Relaxed structures: Fm-3m CoSi2(111) on Pnma TiSi(001)

2 cells of CoSi2(111) on 1 of TiSi(001), with [10-1] along [010]; the film is strained by +0.0% and −3.4% in the plane and +1.6% along its normal. The learned potential PET-MAD placed the film on the substrate, for up to three pairs of terminations. DFT then relaxed up to 6 Å on each side of the interface, with the rest of the substrate held and the rest of the film rigid, and the same atoms of each slab alone.

The interface (8 Co, 26 Si and 10 Ti atoms), relaxed in r2SCAN+rVV10:
44
Lattice="3.6269 0 0 0 6.4998 0 0 0 38.4" pbc="T T F"
Si 2.719 0.216 7.671
Ti 0.904 1.908 7.769
Si 2.718 3.554 8.595
Ti 0.905 5.382 8.83
Ti 2.719 1.163 10.118
Si 0.906 2.981 10.153
Si 0.906 6.213 11.229
Ti 2.72 4.403 11.278
Si 2.72 0.286 12.649
Ti 0.907 2.107 12.566
Si 2.72 3.536 13.699
Ti 0.907 5.354 13.779
Ti 2.721 1.154 15.047
Si 0.907 2.973 15.164
Ti 2.721 4.453 16.235
Si 0.908 6.242 16.191
Si 2.722 0.316 17.621
Ti 0.908 2.109 17.603
Si 2.722 3.531 18.586
Ti 0.908 5.368 18.756
Si 2.722 0.044 20.148
Si 0.909 3.092 20.146
Co 2.722 4.331 20.747
Co 0.909 1.02 20.822
Si 2.722 2.152 21.678
Si 0.909 5.392 21.68
Si 0.909 1.028 23.145
Si 2.723 4.283 23.127
Co 2.723 2.153 23.928
Co 0.909 5.386 23.931
Si 2.723 0.014 24.751
Si 0.909 3.259 24.758
Si 2.723 2.153 26.243
Si 0.909 5.403 26.243
Co 2.721 0.018 27.053
Co 0.908 3.268 27.053
Si 0.909 1.13 27.863
Si 2.723 4.38 27.863
Si 2.722 0.016 29.35
Si 0.908 3.266 29.35
Co 0.907 1.121 30.172
Co 2.72 4.371 30.172
Si 2.721 2.232 30.82
Si 0.907 5.481 30.82

The slab of Pnma TiSi(001) alone (10 Si and 10 Ti atoms), relaxed in r2SCAN+rVV10:
20
Lattice="3.6269 0 0 0 6.4998 0 0 0 25.6" pbc="T T F"
Si 2.719 0.216 7.297
Ti 0.904 1.908 7.395
Si 2.718 3.554 8.221
Ti 0.905 5.382 8.456
Ti 2.719 1.163 9.744
Si 0.906 2.981 9.779
Ti 2.72 4.403 10.904
Si 0.906 6.213 10.855
Ti 0.907 2.107 12.192
Si 2.72 0.286 12.275
Si 2.72 3.536 13.325
Ti 0.907 5.353 13.409
Ti 2.72 1.146 14.726
Si 0.907 2.961 14.749
Si 0.907 6.222 15.836
Ti 2.72 4.405 15.872
Ti 0.907 2.138 17.14
Si 2.72 0.255 17.393
Ti 0.907 5.133 18.238
Si 2.72 3.453 18.338

The strained slab of Fm-3m CoSi2(111) alone (8 Co and 16 Si atoms), relaxed in r2SCAN+rVV10:
24
Lattice="3.6269 0 0 0 6.4998 0 0 0 24" pbc="T T F"
Si 0.913 3.188 6.608
Si 2.727 6.438 6.608
Co 0.913 1.044 7.329
Co 2.727 4.294 7.329
Si 2.727 2.153 8.142
Si 0.913 5.403 8.142
Si 0.913 1.044 9.623
Si 2.727 4.294 9.623
Co 2.727 2.156 10.45
Co 0.913 5.406 10.45
Si 2.727 0.019 11.239
Si 0.913 3.269 11.239
Si 2.727 2.178 12.742
Si 0.914 5.428 12.742
Co 2.725 0.042 13.552
Co 0.912 3.292 13.552
Si 0.914 1.154 14.362
Si 2.727 4.404 14.362
Si 2.726 0.041 15.849
Si 0.913 3.291 15.849
Co 0.911 1.145 16.671
Co 2.725 4.395 16.671
Si 2.725 2.256 17.319
Si 0.912 5.506 17.319
